Relaxed point defects in MoWS4 (Pmma)

Each is one defect in a periodic cell, named by the atoms that it adds and removes. Nearby atoms may have rearranged, and its site needn't be the most stable one. Unless it was free, the lattice is the bulk crystal's, which may come from another functional.

One interstitial H atom (HMo12S48W12, charge -1), loosely relaxed in r2SCAN+rVV10:
73
Lattice="0 9.5171 -5.4954 0 -9.5171 -5.4954 -12.4619 0 0" pbc="T T T"
H -11.975 -0.448 -10.692
S -7.785 -1.557 -10.076
W -3.107 -1.59 -10.052
S -11.062 -1.439 -10.147
S -7.784 1.587 -10.067
W -3.105 1.58 -10.052
Mo -9.371 0.008 -9.178
Mo -9.246 -3.176 -9.149
S -4.665 -3.177 -9.136
S -1.551 -3.178 -9.134
S -4.666 -0.004 -9.137
S -1.552 -0.003 -9.13
S -4.663 3.167 -9.136
S -1.548 3.168 -9.135
Mo -3.103 -6.353 -7.294
S -10.875 -6.322 -7.324
S -7.766 -6.34 -7.313
S -10.863 -3.163 -7.348
S -7.74 -3.165 -7.294
Mo -3.107 -3.177 -7.295
S -10.89 0.008 -7.303
S -7.786 0.01 -7.329
Mo -3.113 -0.005 -7.293
S -10.884 3.193 -7.314
S -7.776 3.185 -7.318
Mo -3.106 3.167 -7.294
S -10.891 6.346 -7.319
Mo -3.111 6.338 -7.295
S -7.787 6.366 -7.306
W -9.336 -7.916 -6.402
S -4.665 -7.937 -6.381
S -1.538 -7.945 -6.375
S -4.663 -4.766 -6.382
S -1.544 -4.763 -6.381
W -9.314 -4.746 -6.397
W -9.325 -1.586 -6.404
S -4.668 -1.592 -6.38
S -1.547 -1.591 -6.382
W -9.332 1.6 -6.402
S -4.668 1.582 -6.378
S -1.548 1.581 -6.38
W -9.326 4.774 -6.385
S -4.666 4.752 -6.38
S -1.545 4.754 -6.379
S -4.667 7.927 -6.381
S -1.55 7.926 -6.382
W -9.37 7.954 -6.382
S -10.906 -7.905 -4.587
W -3.105 -4.764 -4.557
S -10.888 -4.737 -4.585
S -7.766 -4.745 -4.565
S -10.884 -1.573 -4.582
S -7.769 -1.576 -4.576
W -3.106 -1.591 -4.558
S -10.889 1.607 -4.578
S -7.763 1.592 -4.586
W -3.105 1.583 -4.555
S -7.738 4.749 -4.579
S -10.869 4.798 -4.558
W -3.106 4.754 -4.556
Mo -9.328 -6.325 -3.664
Mo -9.33 -3.156 -3.66
Mo -9.323 0.016 -3.671
Mo -9.315 3.18 -3.665
S -4.665 -3.178 -3.641
S -1.55 -3.176 -3.639
S -4.663 -0.004 -3.64
S -1.549 -0.005 -3.642
S -4.662 3.168 -3.637
S -1.546 3.168 -3.64
S -10.896 0.026 -1.84
S -7.788 0.002 -1.812
Mo -3.104 -0.004 -1.799

One interstitial H atom (HMo12S48W12, atomic moments summing to 0.8 μB), loosely relaxed in r2SCAN+rVV10:
73
Lattice="0 9.5171 -5.4954 0 -9.5171 -5.4954 -12.4619 0 0" pbc="T T T"
H -11.984 -0.625 -10.611
S -7.799 -1.566 -10.076
W -3.111 -1.589 -10.051
S -10.988 -1.481 -10.127
W -3.11 1.585 -10.052
Mo -9.35 0.029 -9.163
Mo -9.279 -3.188 -9.141
S -4.665 -3.176 -9.135
S -1.551 -3.174 -9.135
S -4.667 -0.002 -9.134
S -1.56 0 -9.13
S -4.665 3.171 -9.135
S -1.55 3.169 -9.135
S -10.877 -6.325 -7.321
S -7.765 -6.331 -7.318
Mo -3.105 -6.347 -7.295
S -10.873 -3.161 -7.326
S -7.75 -3.16 -7.302
Mo -3.107 -3.174 -7.295
S -10.892 0.018 -7.31
S -7.78 0.017 -7.326
Mo -3.111 -0.002 -7.291
S -10.887 3.194 -7.317
S -7.774 3.191 -7.318
Mo -3.107 3.169 -7.295
Mo -3.111 6.338 -7.297
W -9.326 -7.912 -6.405
S -4.667 -7.932 -6.381
S -1.548 -7.935 -6.379
S -4.664 -4.762 -6.381
S -1.547 -4.76 -6.38
W -9.319 -4.744 -6.398
W -9.33 -1.569 -6.408
S -4.667 -1.59 -6.378
S -1.549 -1.589 -6.379
W -9.331 1.604 -6.404
S -4.667 1.585 -6.378
S -1.549 1.584 -6.379
W -9.332 4.78 -6.4
S -4.666 4.754 -6.38
S -1.548 4.755 -6.38
S -4.668 7.927 -6.381
S -1.559 7.926 -6.385
S -10.89 -7.896 -4.584
S -7.773 -7.916 -4.575
W -3.107 -4.762 -4.557
S -10.886 -4.738 -4.582
S -7.766 -4.741 -4.571
S -10.887 -1.569 -4.584
S -7.77 -1.57 -4.582
W -3.107 -1.589 -4.555
S -10.887 1.606 -4.581
S -7.765 1.598 -4.585
W -3.107 1.584 -4.555
S -10.877 4.779 -4.572
S -7.75 4.759 -4.582
W -3.107 4.756 -4.556
Mo -9.328 -6.322 -3.663
Mo -9.33 -3.155 -3.665
Mo -9.326 0.019 -3.671
Mo -9.32 3.183 -3.667
S -4.666 -3.176 -3.641
S -1.551 -3.176 -3.64
S -4.665 -0.002 -3.641
S -1.551 -0.002 -3.639
S -4.663 3.17 -3.639
S -1.548 3.17 -3.64
S -10.892 -3.163 -1.832
S -7.779 -3.152 -1.822
S -10.886 0.029 -1.843
S -7.774 0.012 -1.825
Mo -3.109 -0.001 -1.801
W -9.347 -1.562 -0.919
